Relaxed point defects in SbAlI4Br2 (P-1)

Each is one defect in a periodic cell, named by the atoms that it adds and removes. Nearby atoms may have rearranged, and its site needn't be the most stable one. Unless it was free, the lattice is the bulk crystal's, which may come from another functional.

Be in place of one Al atom (Al5BeBr12I24Sb6, charge -1), loosely relaxed in r2SCAN+rVV10:
48
Lattice="-11.1068 1.0503 7.0235 -11.2327 0.4006 -7.1086 -7.4751 -11.4642 -0.5357" pbc="T T T"
I -12.211 -3.161 -6.324
Br -16.471 -4.674 -5.904
Be -17.392 -6.514 -5.811
I -19.338 -10.533 -5.724
I -15.649 -8.294 -5.145
Br -19.204 -6.795 -4.852
Br -14.298 -3.486 -2.802
Br -6.83 -4.096 -2.74
I -10.459 -2.27 -2.631
I -17.978 -1.76 -2.618
I -14.267 0.516 -2.087
I -10.507 -9.795 -1.991
I -17.927 -9.331 -2.029
I -25.385 -8.779 -1.995
I -6.807 -0.051 -2.035
Al -8.82 -4.064 -1.662
Al -16.288 -3.533 -1.719
Br -9.92 -6.029 -1.561
Br -17.313 -5.534 -1.582
I -13.901 -7.412 -1.409
I -21.293 -6.867 -1.428
I -6.482 -7.819 -1.222
Sb -12.941 -10.132 -0.353
Sb -20.407 -9.576 -0.437
Sb -27.862 -8.827 -0.314
Sb -1.839 -0.886 -0.308
Sb -9.37 -0.451 -0.308
Sb -16.901 0.081 -0.292
I -15.878 -2.606 0.716
I -8.426 -3.105 0.754
Al -13.485 -6.519 1.025
Al -20.901 -5.997 1.027
Br -12.47 -4.502 0.972
Br -19.878 -3.987 0.977
I -22.946 -9.98 1.332
I -4.4 -1.216 1.319
I -11.866 -0.73 1.252
I -19.254 -0.212 1.332
I -15.532 -10.513 1.382
I -11.786 -8.289 1.904
I -19.252 -7.791 1.938
Br -22.895 -6.024 2.103
Br -15.439 -6.573 2.171
Br -10.553 -3.516 4.304
I -14.147 -1.68 4.418
I -10.508 0.6 5.033
Al -12.539 -3.474 5.396
Br -13.622 -5.439 5.583

Be in place of one Al atom (Al5BeBr12I24Sb6, charge +1), loosely relaxed in r2SCAN+rVV10:
48
Lattice="-11.1068 1.0503 7.0235 -11.2327 0.4006 -7.1086 -7.4751 -11.4642 -0.5357" pbc="T T T"
Be -16.885 -6.958 -6.307
I -12.108 -2.911 -6.143
I -19.511 -9.875 -5.684
I -15.279 -8.428 -5.368
Br -17.185 -5.059 -5.422
Br -18.876 -7.325 -5.281
Br -14.473 -3.686 -2.873
Br -6.805 -3.965 -2.657
I -18.019 -1.819 -2.614
I -10.529 -2.339 -2.531
I -25.325 -8.889 -2.163
I -10.607 -9.784 -2.123
I -14.27 0.38 -2.052
I -17.962 -9.327 -2.027
I -6.89 -0.025 -2.021
Al -16.412 -3.657 -1.699
Al -8.798 -4.069 -1.579
Br -17.496 -5.619 -1.495
I -13.927 -7.376 -1.441
I -21.439 -6.882 -1.392
Br -9.692 -6.132 -1.431
Br -24.87 -4.801 -1.195
Sb -27.653 -9.024 -0.547
Sb -13.108 -10.044 -0.36
Sb -20.44 -9.571 -0.392
Sb -2.003 -0.699 -0.336
Sb -9.459 -0.445 -0.314
Sb -16.797 -0.078 -0.314
I -15.91 -2.698 0.733
Br -12.37 -4.423 0.82
I -8.521 -3.044 0.843
Al -13.436 -6.4 0.964
Al -20.901 -5.979 1.039
Br -19.929 -3.946 0.983
I -22.966 -10.063 1.334
I -4.43 -1.163 1.322
I -11.893 -0.668 1.346
I -19.29 -0.218 1.274
I -15.562 -10.423 1.354
I -19.198 -7.788 1.841
I -11.833 -8.233 1.914
Br -15.382 -6.362 2.116
Br -22.805 -6.058 2.264
Br -10.609 -3.403 4.368
I -14.117 -1.462 4.663
I -10.581 0.628 4.973
I -17.184 -6.751 5.509
Al -12.438 -3.316 5.674

Be in place of one Al atom (Al5BeBr12I24Sb6, atomic moments summing to 0.7 μB), loosely relaxed in r2SCAN+rVV10:
48
Lattice="-11.1068 1.0503 7.0235 -11.2327 0.4006 -7.1086 -7.4751 -11.4642 -0.5357" pbc="T T T"
I -12.194 -3.067 -6.216
Be -17.18 -6.723 -6.067
I -19.409 -10.238 -5.788
Br -16.606 -4.742 -5.749
I -15.5 -8.375 -5.265
Br -19.065 -7.003 -5.068
Br -6.845 -4.012 -2.687
Br -14.358 -3.559 -2.748
I -10.509 -2.285 -2.567
I -18.007 -1.788 -2.604
I -25.358 -8.828 -2.072
I -14.263 0.429 -2.062
I -10.531 -9.818 -2.043
I -17.932 -9.353 -2.029
I -6.841 -0.044 -2.016
Al -16.357 -3.589 -1.683
Br -17.403 -5.582 -1.574
Al -8.836 -4.066 -1.61
Br -9.827 -6.088 -1.519
I -13.898 -7.396 -1.435
I -21.345 -6.875 -1.438
Br -24.867 -4.968 -1.331
Sb -20.428 -9.583 -0.425
Sb -27.769 -8.899 -0.437
Sb -13.005 -10.098 -0.349
Sb -1.893 -0.813 -0.29
Sb -9.412 -0.454 -0.291
Sb -16.867 0.005 -0.293
I -8.498 -3.115 0.821
I -15.942 -2.65 0.76
Br -12.423 -4.439 0.871
Al -13.446 -6.445 0.977
Al -20.891 -5.988 1.01
Br -19.895 -3.966 0.969
I -22.957 -10.013 1.33
I -4.425 -1.199 1.325
I -11.88 -0.7 1.306
I -19.28 -0.19 1.311
I -15.533 -10.46 1.374
I -11.79 -8.241 1.899
I -19.214 -7.784 1.873
Br -15.389 -6.441 2.142
Br -22.849 -6.035 2.152
Br -10.611 -3.482 4.352
I -14.161 -1.612 4.556
I -10.573 0.573 5.008
Al -12.528 -3.425 5.546
I -17.384 -6.748 5.645
